Relaxed structures from a DFT study of the reaction Cl* + H* → HCl(g) (recombinative desorption) at two neighbouring rebonded atoms at a step's foot (Si-Cl and Si-H) on otherwise Cl-covered Si(001)-2×1 with rebonded SB steps

They can include metastable forms and reference structures, such as a clean host or a free molecule. Learned potentials proposed many of the starting structures, and made any amorphous part.

A slab (Cl26H64Si204), relaxed in r2SCAN+rVV10 with the first 128 atoms held:
294
Lattice="15.3748 0 0 0 30.7495 0 0 0 22.5" pbc="T T F"
H 1.922 0.789 6
H 5.766 0.789 6
H 9.609 0.789 6
H 13.453 0.789 6
H 1.922 3.055 6
H 5.766 3.055 6
H 9.609 3.055 6
H 13.453 3.055 6
H 1.922 4.633 6
H 5.766 4.633 6
H 9.609 4.633 6
H 13.453 4.633 6
H 1.922 6.899 6
H 5.766 6.899 6
H 9.609 6.899 6
H 13.453 6.899 6
H 1.922 8.476 6
H 5.766 8.476 6
H 9.609 8.476 6
H 13.453 8.476 6
H 1.922 10.742 6
H 5.766 10.742 6
H 9.609 10.742 6
H 13.453 10.742 6
H 1.922 12.32 6
H 5.766 12.32 6
H 9.609 12.32 6
H 13.453 12.32 6
H 1.922 14.586 6
H 5.766 14.586 6
H 9.609 14.586 6
H 13.453 14.586 6
H 1.922 16.164 6
H 5.766 16.164 6
H 9.609 16.164 6
H 13.453 16.164 6
H 1.922 18.43 6
H 5.766 18.43 6
H 9.609 18.43 6
H 13.453 18.43 6
H 1.922 20.007 6
H 5.766 20.007 6
H 9.609 20.007 6
H 13.453 20.007 6
H 1.922 22.273 6
H 5.766 22.273 6
H 9.609 22.273 6
H 13.453 22.273 6
H 1.922 23.851 6
H 5.766 23.851 6
H 9.609 23.851 6
H 13.453 23.851 6
H 1.922 26.117 6
H 5.766 26.117 6
H 9.609 26.117 6
H 13.453 26.117 6
H 1.922 27.695 6
H 5.766 27.695 6
H 9.609 27.695 6
H 13.453 27.695 6
H 1.922 29.961 6
H 5.766 29.961 6
H 9.609 29.961 6
H 13.453 29.961 6
Si 1.922 1.922 6.968
Si 5.766 1.922 6.968
Si 9.609 1.922 6.968
Si 13.453 1.922 6.968
Si 1.922 5.766 6.968
Si 5.766 5.766 6.968
Si 9.609 5.766 6.968
Si 13.453 5.766 6.968
Si 1.922 9.609 6.968
Si 5.766 9.609 6.968
Si 9.609 9.609 6.968
Si 13.453 9.609 6.968
Si 1.922 13.453 6.968
Si 5.766 13.453 6.968
Si 9.609 13.453 6.968
Si 13.453 13.453 6.968
Si 1.922 17.297 6.968
Si 5.766 17.297 6.968
Si 9.609 17.297 6.968
Si 13.453 17.297 6.968
Si 1.922 21.14 6.968
Si 5.766 21.14 6.968
Si 9.609 21.14 6.968
Si 13.453 21.14 6.968
Si 1.922 24.984 6.968
Si 5.766 24.984 6.968
Si 9.609 24.984 6.968
Si 13.453 24.984 6.968
Si 1.922 28.828 6.968
Si 5.766 28.828 6.968
Si 9.609 28.828 6.968
Si 13.453 28.828 6.968
Si 0 1.922 8.327
Si 3.844 1.922 8.327
Si 7.687 1.922 8.327
Si 11.531 1.922 8.327
Si 0 5.766 8.327
Si 3.844 5.766 8.327
Si 7.687 5.766 8.327
Si 11.531 5.766 8.327
Si 0 9.609 8.327
Si 3.844 9.609 8.327
Si 7.687 9.609 8.327
Si 11.531 9.609 8.327
Si 0 13.453 8.327
Si 3.844 13.453 8.327
Si 7.687 13.453 8.327
Si 11.531 13.453 8.327
Si 0 17.297 8.327
Si 3.844 17.297 8.327
Si 7.687 17.297 8.327
Si 11.531 17.297 8.327
Si 0 21.14 8.327
Si 3.844 21.14 8.327
Si 7.687 21.14 8.327
Si 11.531 21.14 8.327
Si 0 24.984 8.327
Si 3.844 24.984 8.327
Si 7.687 24.984 8.327
Si 11.531 24.984 8.327
Si 0 28.828 8.327
Si 3.844 28.828 8.327
Si 7.687 28.828 8.327
Si 11.531 28.828 8.327
Si -0.001 3.844 9.632
Si 3.843 3.844 9.632
Si 7.688 3.844 9.632
Si 11.533 3.844 9.632
Si 3.842 11.528 9.612
Si 7.682 11.529 9.622
Si 11.536 11.52 9.64
Si 15.347 11.53 9.615
Si 3.86 26.909 9.619
Si 7.671 26.909 9.619
Si 11.548 26.909 9.619
Si 15.359 26.909 9.619
Si 3.864 15.382 9.666
Si 7.665 15.382 9.667
Si 11.561 15.383 9.668
Si 15.347 15.381 9.668
Si 3.876 19.218 9.709
Si 7.656 19.218 9.708
Si 11.565 19.219 9.707
Si 15.342 19.218 9.708
Si 3.868 23.056 9.669
Si 7.663 23.056 9.669
Si 11.556 23.056 9.669
Si 15.35 23.056 9.669
Si 3.842 7.717 9.783
Si 7.699 7.72 9.788
Si 11.544 7.717 9.789
Si 15.369 7.721 9.791
Si 3.845 30.717 9.789
Si 7.686 30.717 9.789
Si 11.534 30.717 9.788
Si 15.373 30.717 9.789
Si 1.911 11.514 10.884
Si 9.59 11.513 10.945
Si 5.763 11.601 10.932
Si 9.613 15.399 10.949
Si 1.922 26.921 10.885
Si 9.609 26.921 10.885
Si 1.921 3.843 10.952
Si 5.766 3.841 10.952
Si 9.611 3.842 10.952
Si 13.453 3.847 10.955
Si 13.45 11.577 10.962
Si 1.919 15.389 10.952
Si 1.922 19.218 11.002
Si 9.611 19.221 11.001
Si 1.922 23.047 10.954
Si 9.61 23.049 10.953
Si 5.766 26.85 10.957
Si 13.453 26.85 10.957
Si 5.764 15.441 11.062
Si 13.453 15.42 11.076
Si 5.766 23.008 11.071
Si 13.453 23.007 11.071
Si 1.924 7.767 11.223
Si 5.77 7.767 11.212
Si 9.622 7.766 11.228
Si 13.457 7.807 11.245
Si 5.767 19.22 11.167
Si 13.454 19.217 11.167
Si 1.922 30.67 11.225
Si 5.765 30.651 11.233
Si 9.61 30.669 11.224
Si 13.453 30.653 11.234
Si 1.912 13.417 12.183
Si 9.646 13.445 12.197
Si 1.922 25.019 12.186
Si 9.61 25.019 12.186
Si 5.753 13.486 12.324
Si 13.439 13.465 12.343
Si 1.921 17.275 12.307
Si 9.615 17.281 12.308
Si 1.922 21.16 12.308
Si 9.611 21.163 12.308
Si 5.766 24.962 12.342
Si 13.453 24.962 12.341
Si 1.922 1.991 12.424
Si 5.765 1.983 12.421
Si 9.612 1.99 12.423
Si 13.454 1.986 12.421
Si 1.921 5.696 12.422
Si 5.766 5.698 12.423
Si 9.613 5.693 12.424
Si 13.454 5.711 12.417
Si 1.927 9.844 12.526
Si 5.76 9.854 12.505
Si 5.766 17.277 12.548
Si 13.453 17.272 12.545
Si 5.766 21.163 12.548
Si 13.453 21.161 12.546
Si 1.922 28.591 12.524
Si 5.766 28.562 12.547
Si 9.61 28.591 12.524
Si 13.453 28.563 12.547
Si 9.774 9.797 12.606
Si 13.403 9.891 12.562
Si 7.777 10.721 13.37
Si 7.742 13.186 13.543
Si -0.001 2.632 13.631
Si 3.846 2.63 13.632
Si 7.687 2.626 13.627
Si 11.535 2.631 13.632
Si 3.843 5.056 13.63
Si 7.688 5.052 13.63
Si 11.538 5.057 13.63
Si 15.371 5.059 13.629
Si 0.044 13.121 13.58
Si 3.789 13.139 13.575
Si 11.486 13.089 13.607
Si 0.052 25.305 13.583
Si 3.792 25.305 13.583
Si 7.74 25.305 13.583
Si 11.48 25.305 13.582
Si 0.004 10.611 13.721
Si 3.84 10.643 13.724
Si 0.019 27.808 13.735
Si 3.824 27.808 13.735
Si 7.707 27.808 13.735
Si 11.512 27.808 13.735
Si 0.104 17.177 13.8
Si 3.738 17.181 13.799
Si 7.796 17.185 13.798
Si 11.43 17.179 13.803
Si 0.105 21.255 13.801
Si 3.739 21.256 13.801
Si 7.793 21.258 13.8
Si 11.428 21.257 13.801
Si 11.571 10.541 14.006
Si 0.697 15.057 14.898
Si 3.138 15.068 14.902
Si 8.418 15.084 14.914
Si 10.86 15.051 14.891
Si 0.701 23.37 14.904
Si 3.142 23.371 14.904
Si 8.39 23.372 14.904
Si 10.831 23.372 14.904
Si 0.705 19.216 14.977
Si 3.137 19.219 14.977
Si 8.398 19.221 14.978
Si 10.83 19.218 14.977
Cl 0.001 1.917 15.564
Cl 3.846 1.916 15.565
Cl 7.687 1.915 15.562
Cl 11.531 1.914 15.565
Cl 7.675 5.746 15.573
Cl 0.001 5.771 15.564
Cl 3.841 5.773 15.563
Cl 11.531 5.775 15.563
Cl 0.011 9.928 15.674
Cl 3.898 9.943 15.667
Cl 0.018 28.5 15.68
Cl 3.826 28.5 15.68
Cl 7.705 28.5 15.68
Cl 11.513 28.5 15.68
Cl 0.047 15.087 16.855
Cl 3.803 15.086 16.854
Cl 7.744 15.095 16.862
Cl 11.505 15.099 16.854
Cl 0.035 19.217 16.927
Cl 3.81 19.217 16.927
Cl 7.722 19.219 16.926
Cl 11.5 19.221 16.927
Cl 0.043 23.346 16.858
Cl 3.801 23.347 16.858
Cl 7.731 23.347 16.858
Cl 11.489 23.348 16.858

A slab (Cl26H64Si204), relaxed in r2SCAN+rVV10 with the first 128 atoms held:
294
Lattice="15.3748 0 0 0 30.7495 0 0 0 22.5" pbc="T T F"
H 1.922 0.789 6
H 5.766 0.789 6
H 9.609 0.789 6
H 13.453 0.789 6
H 1.922 3.055 6
H 5.766 3.055 6
H 9.609 3.055 6
H 13.453 3.055 6
H 1.922 4.633 6
H 5.766 4.633 6
H 9.609 4.633 6
H 13.453 4.633 6
H 1.922 6.899 6
H 5.766 6.899 6
H 9.609 6.899 6
H 13.453 6.899 6
H 1.922 8.476 6
H 5.766 8.476 6
H 9.609 8.476 6
H 13.453 8.476 6
H 1.922 10.742 6
H 5.766 10.742 6
H 9.609 10.742 6
H 13.453 10.742 6
H 1.922 12.32 6
H 5.766 12.32 6
H 9.609 12.32 6
H 13.453 12.32 6
H 1.922 14.586 6
H 5.766 14.586 6
H 9.609 14.586 6
H 13.453 14.586 6
H 1.922 16.164 6
H 5.766 16.164 6
H 9.609 16.164 6
H 13.453 16.164 6
H 1.922 18.43 6
H 5.766 18.43 6
H 9.609 18.43 6
H 13.453 18.43 6
H 1.922 20.007 6
H 5.766 20.007 6
H 9.609 20.007 6
H 13.453 20.007 6
H 1.922 22.273 6
H 5.766 22.273 6
H 9.609 22.273 6
H 13.453 22.273 6
H 1.922 23.851 6
H 5.766 23.851 6
H 9.609 23.851 6
H 13.453 23.851 6
H 1.922 26.117 6
H 5.766 26.117 6
H 9.609 26.117 6
H 13.453 26.117 6
H 1.922 27.695 6
H 5.766 27.695 6
H 9.609 27.695 6
H 13.453 27.695 6
H 1.922 29.961 6
H 5.766 29.961 6
H 9.609 29.961 6
H 13.453 29.961 6
Si 1.922 1.922 6.968
Si 5.766 1.922 6.968
Si 9.609 1.922 6.968
Si 13.453 1.922 6.968
Si 1.922 5.766 6.968
Si 5.766 5.766 6.968
Si 9.609 5.766 6.968
Si 13.453 5.766 6.968
Si 1.922 9.609 6.968
Si 5.766 9.609 6.968
Si 9.609 9.609 6.968
Si 13.453 9.609 6.968
Si 1.922 13.453 6.968
Si 5.766 13.453 6.968
Si 9.609 13.453 6.968
Si 13.453 13.453 6.968
Si 1.922 17.297 6.968
Si 5.766 17.297 6.968
Si 9.609 17.297 6.968
Si 13.453 17.297 6.968
Si 1.922 21.14 6.968
Si 5.766 21.14 6.968
Si 9.609 21.14 6.968
Si 13.453 21.14 6.968
Si 1.922 24.984 6.968
Si 5.766 24.984 6.968
Si 9.609 24.984 6.968
Si 13.453 24.984 6.968
Si 1.922 28.828 6.968
Si 5.766 28.828 6.968
Si 9.609 28.828 6.968
Si 13.453 28.828 6.968
Si 0 1.922 8.327
Si 3.844 1.922 8.327
Si 7.687 1.922 8.327
Si 11.531 1.922 8.327
Si 0 5.766 8.327
Si 3.844 5.766 8.327
Si 7.687 5.766 8.327
Si 11.531 5.766 8.327
Si 0 9.609 8.327
Si 3.844 9.609 8.327
Si 7.687 9.609 8.327
Si 11.531 9.609 8.327
Si 0 13.453 8.327
Si 3.844 13.453 8.327
Si 7.687 13.453 8.327
Si 11.531 13.453 8.327
Si 0 17.297 8.327
Si 3.844 17.297 8.327
Si 7.687 17.297 8.327
Si 11.531 17.297 8.327
Si 0 21.14 8.327
Si 3.844 21.14 8.327
Si 7.687 21.14 8.327
Si 11.531 21.14 8.327
Si 0 24.984 8.327
Si 3.844 24.984 8.327
Si 7.687 24.984 8.327
Si 11.531 24.984 8.327
Si 0 28.828 8.327
Si 3.844 28.828 8.327
Si 7.687 28.828 8.327
Si 11.531 28.828 8.327
Si 0 3.844 9.632
Si 3.844 3.844 9.632
Si 7.687 3.843 9.632
Si 11.531 3.843 9.632
Si 3.858 11.529 9.617
Si 7.673 11.527 9.624
Si 11.544 11.527 9.624
Si 15.361 11.528 9.618
Si 3.86 26.909 9.619
Si 7.671 26.909 9.619
Si 11.547 26.909 9.619
Si 15.359 26.909 9.619
Si 3.867 15.381 9.668
Si 7.662 15.381 9.668
Si 11.557 15.381 9.668
Si 15.351 15.381 9.668
Si 3.876 19.218 9.708
Si 7.655 19.218 9.708
Si 11.564 19.218 9.708
Si 15.342 19.218 9.708
Si 3.868 23.056 9.669
Si 7.663 23.056 9.669
Si 11.555 23.056 9.669
Si 15.35 23.056 9.669
Si -0.001 7.72 9.789
Si 3.845 7.72 9.789
Si 7.686 7.72 9.79
Si 11.532 7.72 9.789
Si 3.846 30.717 9.789
Si 7.685 30.717 9.789
Si 11.533 30.717 9.789
Si 15.373 30.717 9.789
Si 1.922 11.513 10.886
Si 9.609 11.507 10.902
Si 1.922 26.921 10.885
Si 9.609 26.921 10.885
Si 1.922 3.843 10.953
Si 5.765 3.843 10.953
Si 9.609 3.841 10.952
Si 13.453 3.842 10.953
Si 5.764 11.584 10.955
Si 13.453 11.585 10.955
Si 1.922 15.388 10.953
Si 9.61 15.391 10.951
Si 1.922 19.218 11.003
Si 9.609 19.219 11.002
Si 1.922 23.047 10.954
Si 9.609 23.047 10.954
Si 5.766 26.85 10.957
Si 13.453 26.85 10.957
Si 5.764 15.429 11.07
Si 13.454 15.43 11.07
Si 5.766 23.007 11.071
Si 13.453 23.007 11.071
Si 1.922 7.767 11.225
Si 5.766 7.785 11.233
Si 9.609 7.768 11.227
Si 13.453 7.784 11.232
Si 5.765 19.218 11.167
Si 13.453 19.218 11.167
Si 1.922 30.669 11.224
Si 5.766 30.652 11.234
Si 9.609 30.669 11.225
Si 13.453 30.652 11.234
Si 1.922 13.416 12.185
Si 9.609 13.421 12.183
Si 1.922 25.018 12.186
Si 9.609 25.018 12.186
Si 5.759 13.474 12.337
Si 13.46 13.474 12.337
Si 1.922 17.275 12.308
Si 9.609 17.276 12.307
Si 1.922 21.16 12.308
Si 9.609 21.161 12.308
Si 5.766 24.961 12.341
Si 13.453 24.961 12.341
Si 1.922 1.99 12.424
Si 5.765 1.984 12.422
Si 9.609 1.99 12.424
Si 13.453 1.984 12.422
Si 1.922 5.695 12.423
Si 5.765 5.702 12.42
Si 9.609 5.694 12.42
Si 13.454 5.702 12.421
Si 1.922 9.844 12.528
Si 5.769 9.871 12.545
Si 13.451 9.87 12.544
Si 5.765 17.274 12.546
Si 13.453 17.274 12.546
Si 5.766 21.162 12.547
Si 13.453 21.162 12.547
Si 1.922 28.591 12.524
Si 5.765 28.562 12.547
Si 9.609 28.59 12.524
Si 13.453 28.562 12.547
Si 9.607 9.831 12.55
Si -0.001 2.629 13.632
Si 3.845 2.629 13.632
Si 7.686 2.629 13.632
Si 11.533 2.629 13.632
Si -0.001 5.055 13.631
Si 3.845 5.055 13.631
Si 7.686 5.055 13.627
Si 11.533 5.055 13.627
Si 0.054 13.13 13.582
Si 3.79 13.13 13.582
Si 7.736 13.137 13.571
Si 11.483 13.139 13.572
Si 0.052 25.305 13.583
Si 3.792 25.305 13.583
Si 7.739 25.305 13.583
Si 11.479 25.305 13.583
Si 0.015 10.626 13.731
Si 3.829 10.626 13.731
Si 7.702 10.643 13.707
Si 11.517 10.645 13.7
Si 0.019 27.808 13.735
Si 3.824 27.808 13.735
Si 7.707 27.808 13.735
Si 11.512 27.808 13.735
Si 0.104 17.18 13.801
Si 3.739 17.18 13.801
Si 7.792 17.18 13.8
Si 11.427 17.181 13.799
Si 0.104 21.256 13.801
Si 3.739 21.256 13.801
Si 7.792 21.256 13.801
Si 11.427 21.257 13.801
Si 0.702 15.065 14.903
Si 3.142 15.065 14.903
Si 8.388 15.064 14.901
Si 10.83 15.066 14.901
Si 0.702 23.371 14.904
Si 3.142 23.371 14.904
Si 8.389 23.371 14.904
Si 10.83 23.371 14.904
Si 0.706 19.218 14.978
Si 3.138 19.218 14.978
Si 8.393 19.218 14.977
Si 10.825 19.218 14.977
Cl 0 1.914 15.565
Cl 3.844 1.914 15.565
Cl 7.687 1.916 15.566
Cl 11.531 1.917 15.566
Cl 0 5.77 15.565
Cl 3.844 5.77 15.565
Cl 7.687 5.774 15.562
Cl 11.531 5.774 15.562
Cl 3.854 9.939 15.681
Cl 15.362 9.938 15.68
Cl 0.018 28.499 15.68
Cl 3.826 28.499 15.68
Cl 7.705 28.499 15.68
Cl 11.513 28.5 15.68
Cl 0.044 15.089 16.858
Cl 3.8 15.089 16.858
Cl 7.731 15.089 16.857
Cl 11.488 15.091 16.856
Cl 0.035 19.218 16.928
Cl 3.809 19.218 16.928
Cl 7.722 19.218 16.927
Cl 11.497 19.218 16.927
Cl 0.043 23.346 16.858
Cl 3.801 23.346 16.858
Cl 7.73 23.346 16.858
Cl 11.488 23.346 16.858
